Relaxed structures: Nb8Ni

Films of Nb8Ni with (110) faces were cut to different thicknesses. Each has the bulk's composition, and bare surfaces. The in-plane lattice was held at the bulk's, and all atoms relaxed.

The (110) surface of Nb8Ni (I4/mmm), 6.8 Å film, relaxed in r2SCAN:
9
Lattice="7.0153 -0.0051 0 -0.7913 3.2419 0 0 0 17.4482" pbc="T T F"
Nb 4.414 1.077 6.521
Nb 1.81 2.159 6.521
Nb 0 0 6.619
Nb 2.116 0.516 8.724
Ni -0.396 1.621 8.724
Nb 4.108 2.72 8.724
Nb 0 0 10.83
Nb 4.414 1.077 10.927
Nb 1.81 2.159 10.927

The (110) surface of Nb8Ni (I4/mmm), 6.8 Å film, relaxed in PBEsol:
9
Lattice="6.9606 0 0 -0.7828 3.2069 0 0 0 17.4482" pbc="T T F"
Nb 4.377 1.068 6.534
Nb 1.801 2.138 6.534
Nb 0 0 6.631
Nb 2.101 0.513 8.724
Ni -0.391 1.603 8.724
Nb 4.077 2.694 8.724
Nb 0 0 10.817
Nb 4.377 1.068 10.914
Nb 1.801 2.138 10.914

The (110) surface of Nb8Ni (I4/mmm), 6.8 Å film, relaxed in r2SCAN+rVV10:
9
Lattice="6.9956 -0.0052 0 -0.7891 3.2329 0 0 0 17.4482" pbc="T T F"
Nb 4.401 1.074 6.522
Nb 1.805 2.153 6.522
Nb 0 0 6.619
Nb 2.11 0.515 8.724
Ni -0.395 1.616 8.724
Nb 4.096 2.713 8.724
Nb 0 0 10.829
Nb 4.401 1.074 10.927
Nb 1.805 2.153 10.927

The (110) surface of Nb8Ni (I4/mmm), 13.5 Å film, relaxed in r2SCAN:
18
Lattice="7.0153 -0.0051 0 -0.7913 3.2419 0 0 0 24.2102" pbc="T T F"
Nb 4.418 1.078 6.512
Nb 1.806 2.158 6.512
Nb 0 0 6.632
Nb 2.127 0.519 8.697
Ni -0.396 1.621 8.73
Nb 4.097 2.717 8.697
Nb 0 0 10.931
Nb 4.447 1.085 10.946
Nb 1.777 2.151 10.946
Nb 2.173 0.53 13.264
Nb -0.396 1.621 13.279
Nb 4.051 2.706 13.264
Ni 0 0 15.48
Nb 4.492 1.097 15.513
Nb 1.732 2.14 15.513
Nb -0.396 1.621 17.578
Nb 2.201 0.537 17.698
Nb 4.023 2.699 17.698

The (110) surface of Nb8Ni (I4/mmm), 13.5 Å film, relaxed in PBEsol:
18
Lattice="6.9606 0 0 -0.7828 3.2069 0 0 0 24.2102" pbc="T T F"
Nb 4.38 1.069 6.54
Nb 1.797 2.138 6.54
Nb 0 0 6.68
Nb 2.113 0.516 8.717
Nb 4.065 2.691 8.717
Ni -0.391 1.603 8.786
Nb 0 0 10.945
Nb 4.407 1.076 10.956
Nb 1.77 2.131 10.956
Nb 2.162 0.528 13.254
Nb -0.391 1.603 13.265
Nb 4.016 2.679 13.254
Ni 0 0 15.425
Nb 4.457 1.088 15.493
Nb 1.721 2.119 15.493
Nb -0.391 1.603 17.531
Nb 2.189 0.534 17.67
Nb 3.989 2.673 17.67

The (110) surface of Nb8Ni (I4/mmm), 13.5 Å film, relaxed in r2SCAN+rVV10:
18
Lattice="6.9956 -0.0052 0 -0.7891 3.2329 0 0 0 24.2102" pbc="T T F"
Nb 4.405 1.075 6.518
Nb 1.801 2.152 6.518
Nb 0 0 6.643
Nb 2.121 0.518 8.706
Ni -0.395 1.616 8.744
Nb 4.085 2.71 8.706
Nb 0 0 10.933
Nb 4.433 1.082 10.949
Nb 1.773 2.146 10.949
Nb 2.168 0.529 13.261
Nb -0.395 1.616 13.277
Nb 4.039 2.699 13.261
Ni 0 0 15.466
Nb 4.48 1.093 15.505
Nb 1.727 2.134 15.505
Nb -0.395 1.616 17.567
Nb 2.196 0.536 17.692
Nb 4.011 2.692 17.692

The (110) surface of Nb8Ni (I4/mmm), 20.3 Å film, relaxed in r2SCAN:
27
Lattice="7.0153 -0.0051 0 -0.7913 3.2419 0 0 0 30.9722" pbc="T T F"
Nb 4.414 1.077 6.482
Nb 1.81 2.159 6.482
Nb 0 0 6.6
Nb 2.126 0.519 8.671
Ni -0.396 1.621 8.698
Nb 4.098 2.718 8.671
Nb 0 0 10.904
Nb 4.448 1.086 10.917
Nb 1.776 2.151 10.917
Nb 2.178 0.532 13.239
Nb 4.046 2.705 13.239
Nb -0.396 1.621 13.278
Ni 0 0 15.486
Nb 4.465 1.09 15.486
Nb 1.759 2.147 15.486
Nb 2.178 0.532 17.733
Nb -0.396 1.621 17.694
Nb 4.046 2.705 17.733
Nb 0 0 20.068
Nb 4.448 1.086 20.056
Nb 1.776 2.151 20.056
Nb 2.126 0.519 22.301
Ni -0.396 1.621 22.275
Nb 4.098 2.718 22.301
Nb 0 0 24.372
Nb 4.414 1.077 24.49
Nb 1.81 2.159 24.49

The (110) surface of Nb8Ni (I4/mmm), 20.3 Å film, relaxed in PBEsol:
27
Lattice="6.9606 0 0 -0.7828 3.2069 0 0 0 30.9722" pbc="T T F"
Nb 4.378 1.069 6.541
Nb 1.8 2.138 6.541
Nb 0 0 6.673
Nb 2.112 0.516 8.72
Nb 4.066 2.691 8.72
Ni -0.391 1.603 8.776
Nb 0 0 10.943
Nb 4.41 1.076 10.954
Nb 1.768 2.13 10.954
Nb 2.164 0.528 13.256
Nb -0.391 1.603 13.293
Nb 4.014 2.679 13.256
Ni 0 0 15.486
Nb 4.433 1.082 15.486
Nb 1.745 2.125 15.486
Nb 2.164 0.528 17.716
Nb -0.391 1.603 17.68
Nb 4.014 2.679 17.716
Nb 0 0 20.029
Nb 4.41 1.076 20.018
Nb 1.768 2.13 20.018
Ni -0.391 1.603 22.196
Nb 2.112 0.516 22.252
Nb 4.066 2.691 22.252
Nb 0 0 24.3
Nb 4.378 1.069 24.431
Nb 1.8 2.138 24.431

The (110) surface of Nb8Ni (I4/mmm), 20.3 Å film, relaxed in r2SCAN+rVV10:
27
Lattice="6.9956 -0.0052 0 -0.7891 3.2329 0 0 0 30.9722" pbc="T T F"
Nb 4.402 1.074 6.499
Nb 1.805 2.153 6.499
Nb 0 0 6.618
Nb 2.12 0.518 8.689
Ni -0.395 1.616 8.718
Nb 4.086 2.71 8.689
Nb 0 0 10.915
Nb 4.435 1.083 10.928
Nb 1.771 2.145 10.928
Nb 2.172 0.53 13.245
Nb 4.035 2.698 13.245
Nb -0.395 1.616 13.285
Ni 0 0 15.486
Nb 4.454 1.087 15.486
Nb 1.752 2.141 15.486
Nb 2.172 0.53 17.727
Nb -0.395 1.616 17.687
Nb 4.035 2.698 17.727
Nb 4.435 1.083 20.044
Nb 1.771 2.145 20.044
Nb 0 0 20.057
Nb 2.12 0.518 22.283
Ni -0.395 1.616 22.254
Nb 4.086 2.71 22.283
Nb 0 0 24.354
Nb 4.402 1.074 24.473
Nb 1.805 2.153 24.473
